Relaxed structures: amorphous SiO2/HfO2 with an oxide layer of 75% Ba and 25% Tl

Each slab has the added oxide between SiO2 below and HfO2 above. Learned potentials melted, quenched and relaxed it. DFT then relaxed only its middle, for up to 12 steps.

A slab (Ba6Hf24O103Si24Tl2), relaxed in r2SCAN:
159
Lattice="10.5 0 0 0 10.5 0 0 0 30" pbc="T T F"
O 3.003 5.303 5.466
O 2.218 7.992 5.5
O 0.328 6.162 5.699
O 0.389 10.054 5.737
O 3.007 0.001 6.029
O 3.948 2.685 6.02
Si 1.937 6.441 6.004
O 8.006 0.011 6.157
O 5.602 4.932 6.246
O 9.13 8.247 6.226
Si 4.059 4.326 6.312
Si 1.809 9.397 6.262
O 8.254 5.712 6.464
Si 9.46 9.825 6.52
Si 9.542 6.713 6.577
Si 3.913 1.186 6.739
O 5.473 0.71 6.895
Si 6.841 5.403 7.244
Si 6.946 0.243 7.401
O 2.064 6.485 7.63
O 3.537 4.511 7.793
O 1.465 8.93 7.825
O 9.767 10.467 8.01
O 6.519 6.773 8.067
O 10.076 6.903 8.104
O 3.166 1.264 8.184
O 7.048 4.171 8.299
O 6.835 9.361 8.271
O 7.665 1.368 8.352
Si 1.074 7.456 8.465
Si 9.141 1.09 9.027
Si 6.793 7.977 9.126
O 5.403 2.425 9.216
O 1.381 4.213 9.179
O 10.055 2.446 9.262
Si 2.956 4.545 9.254
Si 3.927 1.821 9.616
Si 6.519 3.508 9.663
O 3.456 5.944 9.882
O 1.039 7.143 10.043
O 5.434 7.874 10.091
O 8.063 7.968 10.121
Si 0.467 3.341 10.219
O 3.379 3.299 10.205
O 8.857 0.586 10.548
O 7.629 2.85 10.591
O 6.089 4.824 10.565
O 3.873 0.832 10.818
Si 4.224 7.017 10.789
O 10.387 4.654 11.011
Si 0.491 6.157 11.216
O 0.983 2.34 11.412
O 3.215 8.09 11.447
Si 8.006 1.597 11.572
Si 8.403 7.715 11.687
O 9.665 6.752 11.891
Si 6.17 5.459 12.069
O 4.731 6.224 12.127
O 1.664 6.155 12.349
O 7.214 6.758 12.266
O 6.841 0.939 12.36
O 0.977 8.659 12.534
Ba 4.964 9.925 12.525
O 9.08 2.39 12.555
O 8.79 9.003 12.573
Si 2.245 7.685 12.745
Si 0.143 1.993 12.832
Ba 3.437 3.113 13.126
O 0.092 0.427 13.206
O 6.384 4.479 13.272
Si 10.258 9.347 13.364
O 0.733 2.973 13.931
Ba 8.869 4.871 13.905
O 3.002 7.783 14.125
O 3.77 0.801 14.206
O 10.155 8.753 14.828
Tl 5.329 7.092 14.978
O 3.845 3.064 15.785
Hf 3.73 1.11 16.073
Tl 7.087 2.426 16.243
O 1.957 5.355 16.223
O 8.8 5.457 16.393
Ba 8.17 8.982 16.421
Ba 0.198 3.363 16.524
Ba 1.647 7.888 16.523
O 1.906 0.729 16.658
O 5.131 5.618 16.706
O 8.857 0.775 16.813
O 5.242 10.478 16.948
Hf 3.409 4.494 17.091
O 8.151 3.079 18.233
O 2.352 3.19 18.235
O 9.957 7.597 18.155
Hf 8.728 5.894 18.285
O 7.02 7.391 18.296
O 3.589 6.827 18.506
Si 5.275 0.379 18.559
Hf 1.776 0.83 18.675
Hf 8.892 1.06 18.739
O 3.907 1.276 18.671
O 0.132 2.132 18.666
Hf 5.488 6.049 18.665
O 6.62 1.259 18.785
O 2.525 9.427 18.761
O 4.751 4.194 18.91
O 10.19 4.919 19.063
O 0.13 10.273 19.307
O 8.257 9.705 19.412
O 7.15 5.1 19.497
O 5.257 9.566 19.541
Hf 6.979 3.12 19.932
Hf 3.421 8.178 19.939
Hf 10.359 8.412 19.942
Hf 3.482 3.118 20.076
Hf 7.002 8.432 20.102
Hf 0.423 3.518 20.172
O 2.058 4.472 20.517
O 5.288 7.162 20.502
O 1.61 7.526 20.529
O 1.874 1.823 20.557
O 8.7 2.191 20.592
O 8.714 7.308 20.552
O 5.261 2.271 20.692
O 0 3.237 22.224
O 3.502 3.235 22.227
O 6.998 3.236 22.224
O 0.008 8.483 22.208
O 3.502 8.483 22.211
O 7.005 8.486 22.21
O 0.005 0.71 22.412
O 3.503 0.708 22.415
O 7.002 0.71 22.418
O 0.004 5.956 22.408
O 3.505 5.954 22.41
O 7.003 5.957 22.403
Hf 1.753 1.824 22.706
Hf 5.252 1.825 22.711
Hf 8.754 1.825 22.707
Hf 1.755 7.071 22.691
Hf 5.254 7.072 22.689
Hf 8.754 7.074 22.689
Hf 0.002 4.49 23.806
Hf 3.504 4.489 23.809
Hf 7.003 4.492 23.804
Hf 0.005 9.733 23.796
Hf 3.503 9.732 23.799
Hf 7.004 9.734 23.8
O 1.753 0.377 24.228
O 5.25 0.381 24.233
O 8.756 0.381 24.229
O 1.749 3.19 24.181
O 5.255 3.193 24.184
O 8.751 3.196 24.18
O 1.754 5.633 24.224
O 5.255 5.638 24.224
O 8.75 5.639 24.223
O 1.753 8.435 24.166
O 5.257 8.44 24.162
O 8.756 8.441 24.162

A slab (Ba6Hf24O103Si24Tl2), relaxed in r2SCAN:
159
Lattice="10.5 0 0 0 10.5 0 0 0 29" pbc="T T F"
O 5.545 3.432 5.034
O 0.218 3.483 5.029
O 7.656 1.917 5.103
O 2.867 2.865 5.067
O 0.972 0.906 5.166
O 0.403 8.743 5.223
O 8.999 10.304 5.222
O 10.279 6.094 5.34
O 8.203 4.44 5.438
Si 1.363 2.436 5.556
Si 7.058 3.302 5.651
Si 0.024 10.211 5.744
Si 9.795 4.607 5.79
O 2.228 7.192 5.752
Si 4.264 2.882 5.913
Si 7.805 0.562 5.967
Si 0.621 7.326 5.963
O 6.435 10.212 5.963
O 4.045 9.175 6.213
O 4.459 1.349 6.442
Si 5.028 10.358 6.746
Si 3.308 7.849 6.761
O 4.31 6.599 7.051
O 1.403 2.57 7.178
O 6.815 3.069 7.222
O 4.238 3.925 7.171
O 10.083 4.404 7.401
O 0.079 10.281 7.381
O 8.265 0.832 7.513
O 0.199 7.421 7.547
O 2.075 5.135 7.583
Si 3.682 5.298 7.804
Si 1.043 3.939 7.977
O 2.537 8.238 8.15
O 5.268 10.115 8.325
Si 9.358 0.05 8.434
Si 1.04 8.212 8.647
Si 6.866 3.46 8.77
O 6.638 5.014 9.025
O 8.972 9.115 8.984
O 8.385 3.106 9.203
O 3.864 5.664 9.384
O 9.788 0.999 9.644
O 5.816 2.571 9.639
O 1.039 3.69 9.578
Si 5.358 9.545 9.844
O 8.172 6.865 9.889
O 4.369 8.296 10.047
O 0.841 8.501 10.132
Si 8.272 8.409 10.324
O 6.821 9.1 10.258
Si 8.851 2.152 10.37
Si 7.172 5.699 10.441
Si 4.307 6.723 10.588
O 5.088 0.331 10.822
Si 5.982 1.679 10.986
O 7.609 1.39 11.085
O 5.812 6.36 11.068
Si 1.032 3.156 11.161
O 9.903 2.703 11.44
O 7.935 4.747 11.432
O 1.876 1.857 11.51
O 9.008 8.596 11.707
O 3.273 6.725 11.803
Ba 0.718 6.774 12.122
Ba 0.134 10.476 12.075
O 5.534 2.399 12.345
O 1.185 4.276 12.288
Tl 3.64 8.608 13.32
O 1.399 8.844 13.51
Ba 9.1 4.239 13.576
Si 6.064 2.786 13.855
O 6.53 4.3 14.026
Ba 2.312 2.335 14.125
O 7.331 1.736 14.163
O 9.988 1.49 14.547
O 4.822 2.504 14.849
O 0.386 5.534 15.041
Si 8.561 1.633 15.293
Ba 4.903 5.335 15.54
Tl 5.401 0.159 15.558
Ba 0.404 9.335 15.687
O 2.559 0.255 16.033
O 8.369 3.079 16.088
O 2.559 4.161 16.117
O 8.316 0.297 16.215
Si 1.44 5.396 16.2
O 2.204 6.86 16.461
O 0.98 4.941 17.737
O 6.407 5.75 17.727
Hf 2.956 0.255 17.885
O 6.754 1.77 17.943
O 4.064 2.052 17.949
Hf 8.005 3.493 18.041
O 9.289 8.693 17.98
O 4.089 8.908 17.956
O 6.789 8.897 18.002
O 8.943 5.394 18.097
Hf 8.008 0.127 18.237
O 9.27 1.892 18.176
O 3.715 5.454 18.218
Hf 2.663 3.602 18.33
Hf 2.78 7.388 18.335
O 1.587 1.679 18.428
Hf 7.796 7.122 18.406
O 1.56 9.277 18.423
Hf 5.404 1.923 19.5
O 6.491 3.74 19.487
Hf 10.454 5.335 19.489
Hf 5.304 5.426 19.503
O 1.191 7.003 19.526
Hf 0.062 2.047 19.635
Hf 10.498 8.725 19.551
Hf 5.406 8.983 19.563
O 6.613 0.162 19.824
O 1.265 3.749 19.845
O 9.541 0.088 19.93
O 4.03 0.177 19.942
O 6.506 7.14 19.904
O 3.996 3.626 20.001
O 9.21 3.638 19.983
O 9.2 7.11 20.031
O 3.996 7.252 20.018
O 5.166 1.899 21.674
O 10.417 1.899 21.676
O 5.168 5.401 21.677
O 10.418 5.4 21.677
O 5.168 8.899 21.677
O 10.418 8.899 21.676
O 2.639 1.897 21.871
O 7.89 1.897 21.87
O 2.639 5.396 21.871
O 7.89 5.396 21.872
O 2.64 8.895 21.872
O 7.889 8.896 21.872
Hf 3.753 0.146 22.159
Hf 9.003 0.146 22.159
Hf 3.753 3.646 22.159
Hf 9.005 3.646 22.16
Hf 3.754 7.146 22.161
Hf 9.004 7.147 22.16
Hf 1.167 1.895 23.26
Hf 6.417 1.895 23.26
Hf 1.167 5.395 23.262
Hf 6.418 5.395 23.261
Hf 1.168 8.893 23.261
Hf 6.417 8.894 23.26
O 5.121 0.15 23.633
O 10.372 0.148 23.633
O 5.122 3.649 23.632
O 10.371 3.649 23.634
O 5.121 7.149 23.635
O 10.371 7.15 23.636
O 2.313 0.144 23.682
O 7.563 0.144 23.682
O 2.313 3.645 23.685
O 7.563 3.645 23.684
O 2.312 7.142 23.684
O 7.562 7.144 23.684

A slab (Ba6Hf24O103Si24Tl2), relaxed in r2SCAN:
159
Lattice="10.5 0 0 0 10.5 0 0 0 30" pbc="T T F"
O 1.528 5.65 5.463
O 10.086 7.745 5.563
O 4.692 8.739 5.604
O 2.846 0.21 5.712
O 0.362 1.265 5.739
O 2.357 2.89 5.665
O 7.409 8.107 5.651
O 3.949 4.829 6.088
Si 0.961 7.053 6.145
O 2.122 8.178 6.083
O 8.904 10.155 6.132
Si 1.901 1.433 6.226
Si 2.369 4.428 6.218
Si 8.849 8.543 6.284
Si 3.306 9.261 6.311
O 8.444 2.309 6.364
O 6.804 4.389 6.377
Si 5.981 8.136 6.415
Si 9.491 1.085 6.584
Si 5.364 5.053 6.858
O 5.612 6.641 6.898
Si 8.04 3.655 7.187
O 9.398 4.539 7.439
O 1.598 4.3 7.674
O 0.579 6.617 7.662
O 6.166 9.104 7.722
O 1.927 1.31 7.859
O 8.875 8.168 7.858
O 3.611 9.394 7.91
O 9.86 1.13 8.171
Si 0.256 5.11 8.177
O 5.057 4.369 8.289
O 7.438 3.297 8.665
Si 4.966 9.235 8.801
Si 0.757 1.27 8.976
Si 6.056 3.758 9.419
Si 8.982 8.458 9.459
O 4.624 7.825 9.612
O 0.508 4.977 9.801
O 0.285 2.518 9.865
O 5.13 10.38 9.889
O 9.969 7.299 10.02
O 1.419 0.283 10.095
O 5.237 2.529 10.079
O 9.638 9.828 10.056
O 7.533 8.511 10.235
O 2.664 3.125 10.496
O 6.273 4.83 10.614
Si 1.087 3.652 10.686
O 2.23 6.828 10.714
Si 3.736 7.459 10.921
Si 0.682 7.202 11.098
Si 0.358 10.127 11.105
Si 4.043 2.631 11.181
Si 4.652 10.171 11.421
O 0.925 8.729 11.629
O 3.54 8.967 11.633
Si 7.383 8.921 11.816
O 4.056 1.108 11.891
O 4.539 6.423 11.855
Si 5.496 5.071 12.059
O 0.763 3.833 12.203
O 5.886 9.427 12.188
O 4.448 3.781 12.257
O 8.225 10.179 12.355
O 0.091 0.434 12.511
O 0.033 6.575 12.463
O 7.976 7.64 12.627
O 6.444 5.164 13.292
Si 9.388 7.296 13.413
Si 9.378 10.334 13.485
O 9.908 8.807 13.91
Ba 1.508 4.62 14.341
Ba 2.516 9.245 14.263
O 8.892 0.654 14.749
O 9.151 6.355 14.656
Ba 7.87 3.957 14.906
O 2.165 6.938 15.25
Tl 6.945 7.768 15.412
O 3.318 0.912 15.46
O 6.128 10.112 16.018
O 10.32 4.364 16.369
O 5.961 4.822 16.476
Hf 7.933 0.289 16.689
Tl 0.932 0.508 16.712
Ba 4.124 6.645 16.74
Hf 4.623 0.641 16.824
Ba 0.03 7.122 16.799
O 8.573 8.908 16.787
O 6.384 1.986 16.904
O 9.214 1.897 17.174
O 3.553 9.202 17.184
Hf 5.891 3.614 17.921
O 4.018 2.669 17.965
Hf 9.95 3.45 18.027
O 8.012 4.436 18.477
O 7.821 0.11 18.73
O 1.099 2.349 18.794
O 1.128 4.978 18.785
O 4.63 0.266 18.919
O 4.395 4.996 18.862
O 1.502 10.092 18.929
Hf 2.712 3.712 19.203
Hf 3.343 9.171 19.161
O 10.222 7.441 19.389
O 5.089 7.849 19.424
Ba 7.818 8.199 19.618
O 2.635 7.391 19.927
O 6.423 2.621 20.093
O 9.177 2.676 20.089
Hf 1.233 0.92 20.326
Hf 0.897 6.304 20.328
Hf 8.088 1.041 20.392
Hf 7.995 4.27 20.439
Hf 4.452 6.284 20.424
Hf 4.791 1.369 20.517
O 2.956 2.333 20.588
O 9.854 0.103 20.901
O 2.787 5.041 20.925
O 6.297 5.331 20.904
O 6.331 0.054 21.022
O 9.718 5.162 20.959
O 2.971 10.351 20.96
O 1.06 1.207 22.587
O 4.561 1.205 22.589
O 8.063 1.208 22.588
O 1.063 6.455 22.587
O 4.562 6.455 22.584
O 8.062 6.457 22.586
O 1.066 3.929 22.783
O 4.564 3.929 22.784
O 8.064 3.93 22.782
O 1.068 9.18 22.785
O 4.564 9.179 22.784
O 8.064 9.181 22.783
Hf 2.815 5.043 23.071
Hf 6.314 5.044 23.07
Hf 9.815 5.044 23.069
Hf 2.817 10.294 23.074
Hf 6.314 10.294 23.073
Hf 9.816 10.294 23.071
Hf 1.065 2.457 24.172
Hf 4.564 2.458 24.173
Hf 8.065 2.458 24.172
Hf 1.065 7.707 24.171
Hf 4.564 7.706 24.171
Hf 8.063 7.708 24.171
O 2.812 1.166 24.544
O 6.314 1.165 24.544
O 9.815 1.162 24.544
O 2.816 6.415 24.541
O 6.313 6.414 24.541
O 9.813 6.412 24.541
O 2.815 3.607 24.601
O 6.315 3.606 24.598
O 9.815 3.603 24.594
O 2.815 8.856 24.603
O 6.314 8.855 24.599
O 9.815 8.852 24.594

A slab (Ba6Hf24O103Si24Tl2), relaxed in r2SCAN:
159
Lattice="10.5 0 0 0 10.5 0 0 0 30" pbc="T T F"
O 2.196 9.582 5.443
O 3.457 1.497 5.582
O 4.907 9.695 5.601
O 2.229 6.995 5.728
O 3.56 4.339 5.825
O 10.252 8.343 5.958
Si 3.481 10.419 6.013
Si 1.383 8.343 6.162
O 7.583 8.795 6.213
Si 3.714 2.834 6.512
Si 2.72 5.62 6.492
O 10.402 2.577 6.723
Si 6.082 9.27 6.678
O 9.355 0.16 6.798
O 1.267 4.969 6.812
Si 9.071 9.065 6.869
O 5.261 2.635 7.032
O 6.335 0.138 7.493
Si 0.986 3.529 7.486
O 5.471 8.047 7.542
Si 9.438 1.567 7.579
O 2.467 2.821 7.609
O 7.912 2.169 7.732
O 3.667 6.087 7.738
O 3.37 10.364 7.653
Si 6.341 1.71 7.848
O 1.453 8.596 7.768
O 9.073 8.654 8.458
Si 4.519 7.212 8.55
Si 2.511 9.425 8.671
O 0.241 3.894 8.86
O 10.253 1.353 8.973
O 9.43 6.233 9.198
O 3.45 8.221 9.261
O 6.055 1.815 9.442
O 1.881 10.474 9.645
O 5.302 6.447 9.713
Si 9 7.687 9.722
Si 10.048 4.902 9.903
Si 0.724 0.95 10.23
O 7.488 7.804 10.293
O 1.33 2.356 10.748
O 3.936 2.384 10.744
O 8.8 4.26 10.727
Si 5.333 1.573 10.861
Si 6.241 7.016 10.919
O 0.569 5.556 11.011
O 9.957 7.98 11.004
O 5.073 10.487 11.112
O 0.5 0.047 11.596
Si 2.641 2.506 11.714
O 6.678 5.673 11.695
O 5.317 7.985 11.809
Si 8.081 4.922 12.046
Si 10.434 6.742 12.02
Ba 3.115 6.208 12.092
O 2.969 9.189 12.128
O 6.092 2.171 12.171
Si 4.618 9.428 12.286
O 8.622 1.319 12.357
O 9.043 6.109 12.613
Si 1.786 10.239 12.643
O 2.627 1.162 12.674
O 2.67 3.758 12.662
Si 7.517 2.192 13.051
O 0.945 7.19 13.104
O 7.865 3.806 13.152
Ba 9.091 9.792 13.614
O 5.027 9.796 13.76
O 1.135 9.954 14.047
O 4.192 6.393 14.263
Tl 0.671 3.19 14.356
O 7.205 1.742 14.573
Ba 4.459 1.776 14.655
Si 3.976 5.307 15.381
O 5.128 4.154 15.61
O 2.484 4.604 15.596
O 8.311 9.816 16.174
Tl 9.223 5.415 16.289
Ba 5.66 8.442 16.3
Ba 1.864 9.02 16.388
O 5.561 0.601 16.541
Hf 7.423 1.25 16.637
O 9.532 1.89 16.733
O 1.677 1.169 16.826
O 4.071 6.052 16.877
O 6.957 6.112 17.197
Si 0.445 1.931 17.515
Hf 5.652 4.696 17.587
Hf 2.254 5.098 17.606
O 1.272 6.77 17.579
O 6.686 2.921 17.824
O 0.832 3.544 17.812
O 9.232 7.314 17.88
O 3.841 8.983 18.112
Hf 8.855 9.356 18.066
O 3.798 3.947 18.428
O 7.695 0.5 18.451
Ba 3.836 1.261 18.64
O 0.338 9.18 18.579
O 7.123 8.457 18.733
O 0.264 1.528 19.141
O 9.48 5.178 19.23
Hf 7.802 6.49 19.178
Hf 0.26 6.932 19.382
O 6.574 4.901 19.458
O 1.488 5.235 19.697
O 3.787 6.383 19.688
Hf 6.919 2.841 19.909
Hf 3.556 8.425 19.941
Hf 0.143 3.579 19.977
O 2.483 10.311 20.119
O 5.984 1.02 20.182
O 8.975 9.973 20.233
Hf 6.949 9.85 20.276
Hf 0.545 10.191 20.31
Hf 3.491 4.545 20.379
O 8.82 2.836 20.649
O 8.998 7.386 20.563
O 1.558 7.982 20.619
O 1.978 3.018 20.706
O 5.11 3.246 20.703
O 5.416 8.468 20.706
O 0.114 4.137 22.341
O 3.613 4.136 22.342
O 7.115 4.138 22.341
O 0.114 9.385 22.323
O 3.61 9.384 22.322
O 7.113 9.385 22.325
O 0.115 1.614 22.532
O 3.618 1.612 22.531
O 7.117 1.614 22.533
O 0.114 6.859 22.524
O 3.615 6.86 22.526
O 7.115 6.859 22.524
Hf 1.867 2.728 22.827
Hf 5.366 2.728 22.828
Hf 8.866 2.73 22.827
Hf 1.865 7.977 22.807
Hf 5.365 7.976 22.807
Hf 8.865 7.975 22.808
Hf 0.116 0.139 23.91
Hf 3.616 0.138 23.91
Hf 7.117 0.139 23.912
Hf 0.115 5.395 23.92
Hf 3.615 5.396 23.921
Hf 7.114 5.396 23.922
O 1.866 1.289 24.347
O 5.368 1.288 24.349
O 8.866 1.288 24.349
O 1.863 4.104 24.296
O 5.365 4.104 24.296
O 8.864 4.104 24.296
O 1.864 6.545 24.341
O 5.365 6.546 24.343
O 8.864 6.545 24.342
O 8.868 9.349 24.275
O 1.866 9.351 24.276
O 5.364 9.35 24.274

A slab (Ba6Hf24O103Si24Tl2), relaxed in r2SCAN:
159
Lattice="10.5 0 0 0 10.5 0 0 0 30" pbc="T T F"
O 2.8 1.732 5.427
O 3.78 4.45 5.52
O 2.109 9.531 5.66
O 5.702 6.305 5.775
O 2.849 6.98 5.852
Si 3.501 2.99 6.209
Si 4.111 5.93 6.171
O 8.087 7.658 6.246
Si 2.239 0.499 6.358
Si 1.842 8.138 6.501
O 8.111 5.045 6.648
Si 7.133 6.383 6.647
O 0.204 7.961 6.558
O 4.866 2.257 6.699
O 0.777 1.049 6.785
O 9.102 10.183 6.763
Si 9.228 8.556 7.015
O 8.94 2.442 7.072
Si 9.775 1.052 7.372
O 2.535 3.349 7.474
O 3.264 0.193 7.639
Si 8.142 3.76 7.673
O 4.159 5.885 7.795
O 6.579 3.515 7.951
O 2.259 8.384 8.07
Si 5.511 2.351 8.174
O 6.653 6.576 8.19
O 4.837 8.443 8.204
Si 3.508 9.333 8.533
Si 5.133 6.892 8.638
O 8.918 8.432 8.606
O 6.283 1.079 8.819
O 9.939 0.973 8.992
Si 2.794 3.078 9.043
O 4.367 2.756 9.243
O 8.663 4.085 9.184
O 1.871 1.806 9.416
O 3.507 9.839 10.037
Si 0.486 1.399 10.125
O 4.603 6.63 10.13
Ba 0.678 6.757 10.14
O 2.301 4.18 10.165
Si 8.299 8.636 10.163
Si 6.873 0.893 10.336
O 6.973 7.85 10.442
O 7.995 10.264 10.378
Si 8.768 3.365 10.647
O 7.554 2.306 10.816
O 10.214 2.649 10.8
O 9.472 8.171 11.171
O 0.821 0.308 11.27
O 5.588 0.592 11.282
Si 4.32 10.102 11.428
Si 4.114 7.24 11.566
O 2.537 7.257 11.618
Si 2.252 3.909 11.823
O 8.889 4.487 11.805
O 4.813 8.677 11.945
O 1.996 2.384 12.222
O 3.73 4.187 12.353
O 0.976 4.757 12.404
O 3.256 0.169 12.486
Si 1.773 0.81 12.539
O 4.857 6.415 12.749
Ba 7.452 7.071 12.838
Si 9.96 4.487 13.13
Si 4.748 4.925 13.387
Tl 9.18 0.701 13.586
O 6.23 4.474 13.671
O 1.046 0.563 13.917
O 9.505 5.784 13.942
Tl 0.776 7.652 13.884
O 9.871 3.16 14.035
O 3.873 5.123 14.746
O 6.809 7.917 15.396
Ba 7.727 4.2 15.685
O 4.387 2.719 15.931
Ba 1.48 2.237 15.991
Si 4.104 4.261 16.161
O 9.684 9.055 16.167
Ba 4.121 7.544 16.276
O 1.505 7.641 16.41
O 2.604 4.582 16.787
Hf 8.034 7.89 16.831
Si 0.684 8.941 16.813
O 1.671 10.248 16.781
O 5.294 5.14 16.873
O 8.962 6.126 17.075
Ba 5.538 0.739 17.437
O 7.86 1.704 18.227
O 6.635 7.147 18.236
O 3.329 1.551 18.342
O 7.733 9.371 18.305
O 0.387 3.925 18.451
O 0.272 9.095 18.477
O 3.815 9.332 18.473
O 0.358 1.231 18.564
O 7.455 4.403 18.674
Hf 2.229 5.051 18.705
Hf 2.166 0.053 18.837
Hf 9.099 0.311 18.919
O 4.029 4.047 18.864
Hf 9.378 5.306 18.867
O 3.621 6.577 18.866
Hf 5.607 5.402 18.989
O 0.765 6.368 19.288
O 5.681 1.673 19.878
Hf 7.381 2.788 20.034
O 8.902 6.913 20.006
Hf 7.21 8.149 20.014
Hf 3.892 2.522 20.121
Hf 0.411 2.628 20.147
Hf 4.052 8.165 20.094
Hf 0.173 8.013 20.186
O 2.087 1.386 20.494
O 9.091 1.561 20.473
O 2.066 4.028 20.519
O 5.652 6.834 20.459
O 2.091 9.038 20.487
O 5.77 4.109 20.632
O 9.243 4.083 20.559
O 5.653 9.373 20.559
O 9.103 9.391 20.552
O 0.383 2.912 22.234
O 3.884 2.911 22.231
O 7.384 2.91 22.233
O 0.382 8.161 22.23
O 3.884 8.159 22.231
O 7.383 8.16 22.232
O 0.383 0.188 22.428
O 3.884 0.187 22.427
O 7.384 0.188 22.429
O 0.385 5.439 22.425
O 3.884 5.437 22.429
O 7.385 5.437 22.428
Hf 2.133 4.325 22.716
Hf 5.634 4.325 22.716
Hf 9.134 4.324 22.716
Hf 2.133 9.575 22.713
Hf 5.634 9.574 22.716
Hf 9.133 9.576 22.715
Hf 0.384 1.661 23.817
Hf 3.884 1.66 23.814
Hf 7.384 1.662 23.817
Hf 0.384 6.91 23.814
Hf 3.884 6.911 23.816
Hf 7.385 6.91 23.815
O 2.133 0.514 24.239
O 5.634 0.514 24.24
O 9.134 0.516 24.241
O 2.137 2.955 24.188
O 5.63 2.955 24.189
O 9.13 2.957 24.191
O 2.133 5.764 24.241
O 5.635 5.764 24.241
O 9.136 5.764 24.241
O 2.132 8.205 24.187
O 5.633 8.205 24.189
O 9.132 8.205 24.189

A slab (Ba6Hf24O103Si24Tl2), relaxed in r2SCAN:
159
Lattice="10.5 0 0 0 10.5 0 0 0 30" pbc="T T F"
O 2.996 5.014 5.302
O 5.246 6.572 5.643
O 5.366 3.873 5.703
Si 4.455 5.193 6.005
O 7.318 8.254 6.237
O 0.257 4.085 6.266
O 7.016 1.911 6.441
Si 1.819 4.564 6.369
O 10.146 8.079 6.591
Si 5.887 7.631 6.727
O 3.101 0.407 6.823
O 2.465 3.141 6.891
Si 5.922 2.995 6.963
O 1.563 6.036 7.033
O 4.772 8.794 6.98
Si 8.675 8.676 7.075
O 8.685 10.321 7.124
O 2.119 8.527 7.409
Si 8.118 1.306 7.475
Si 0.922 7.451 7.472
Si 3.167 1.871 7.571
O 9.255 2.443 7.587
Si 3.418 9.474 7.556
O 4.739 2.2 7.719
Si 10.026 3.853 7.72
O 4.248 5.209 7.663
O 6.521 4.073 8.054
O 9.201 5.213 8.12
O 6.17 6.789 8.101
O 8.483 7.932 8.501
Si 5.619 5.339 8.573
O 7.323 1.287 8.89
O 0.644 3.569 8.874
O 2.486 1.594 9.026
Si 9.276 6.598 9.019
O 0.328 7.123 8.965
O 3.622 9.763 9.159
Si 2.685 0.362 10.053
O 5.583 5.214 10.157
Si 1.147 3.968 10.393
Si 7.613 1.579 10.459
O 2.347 5.002 10.45
O 1.195 10.274 10.451
O 8.794 6.484 10.561
O 9.147 1.1 10.752
O 7.352 3.163 10.844
O 10.223 4.501 10.963
Ba 2.426 7.45 10.993
O 4.826 2.849 11.238
O 3.66 0.555 11.323
O 6.448 0.736 11.253
Si 5.984 4.003 11.276
Si 10.251 0.013 11.385
O 1.416 2.736 11.462
Si 9.782 5.817 11.743
Si 5.007 1.336 11.874
O 9.536 9.197 11.852
Ba 6.704 7.293 12.206
O 0.479 6.671 12.284
O 5.959 4.868 12.59
O 0.396 0.743 12.703
Si 0.801 2.3 12.924
O 8.702 5.383 12.911
Tl 3.338 4.735 13.119
O 3.979 7.854 13.119
O 9.839 2.989 13.284
O 5.169 1.289 13.431
Tl 0.907 8.77 13.917
Si 8.938 4.149 13.955
O 1.764 2.538 14.164
O 6.204 8.731 14.207
Ba 7.634 0.31 14.413
O 7.605 3.423 14.521
Si 4.645 8.449 14.458
O 9.681 4.734 15.259
O 3.942 9.743 15.26
Ba 3.906 1.861 15.532
O 10.24 10.496 15.556
O 5.389 4.213 15.814
O 4.403 7.451 15.804
Si 6.782 3.334 15.968
O 6.48 1.794 16.201
O 7.103 6.64 16.361
Ba 0.242 2.387 16.476
O 10.281 7.116 16.499
O 2.553 5.309 16.683
Hf 4.443 5.653 16.841
Hf 8.896 5.682 16.83
O 1.782 8.637 16.909
O 8.261 9.04 16.855
O 7.735 3.978 17.148
Hf 3.712 9.076 17.136
Hf 10.258 9.365 17.085
Si 7.263 7.897 17.387
O 2.229 1.362 17.672
Hf 1.388 6.67 17.717
O 5.89 8.653 17.86
O 10.345 4.885 18.134
O 4.459 0.261 18.217
O 9.948 0.446 18.315
O 3.514 7.303 18.27
O 4.749 4.638 18.528
O 8.047 6.978 18.573
O 0.227 7.875 18.919
Hf 6.079 10.187 19.318
Hf 2.916 1.107 19.407
O 7.172 1.344 19.549
O 1.936 5.741 19.721
O 2.482 9.628 19.65
O 1.95 3.064 19.806
Ba 7.035 3.89 19.837
O 7.809 9.339 19.755
Hf 9.024 0.688 20.027
Hf 0.362 4.342 19.982
Hf 3.559 4.368 20.101
Hf 9.185 7.827 20.121
Hf 3.334 7.907 20.227
O 4.453 2.547 20.483
O 9.758 2.629 20.488
O 4.857 9.255 20.607
O 9.762 5.915 20.69
O 4.468 6.129 20.717
O 10.034 9.582 20.757
O 3.284 0.793 22.296
O 8.535 0.793 22.285
O 3.285 4.272 22.294
O 8.536 4.271 22.286
O 3.297 7.782 22.291
O 8.548 7.782 22.281
O 0.565 0.784 22.491
O 5.813 0.783 22.491
O 0.565 4.277 22.492
O 5.814 4.277 22.49
O 0.576 7.78 22.482
O 5.824 7.781 22.479
Hf 4.697 2.531 22.782
Hf 9.948 2.53 22.775
Hf 4.709 6.03 22.773
Hf 9.961 6.028 22.768
Hf 4.708 9.531 22.775
Hf 9.961 9.53 22.767
Hf 2.039 0.781 23.882
Hf 7.292 0.782 23.874
Hf 2.04 4.277 23.881
Hf 7.292 4.277 23.874
Hf 2.046 7.779 23.875
Hf 7.298 7.78 23.867
O 3.343 6.029 24.245
O 8.593 6.029 24.237
O 3.342 9.533 24.247
O 8.593 9.533 24.236
O 0.891 2.53 24.305
O 3.335 2.532 24.263
O 6.144 2.531 24.303
O 8.585 2.531 24.254
O 0.902 6.033 24.299
O 6.153 6.035 24.295
O 0.901 9.527 24.298
O 6.154 9.528 24.297
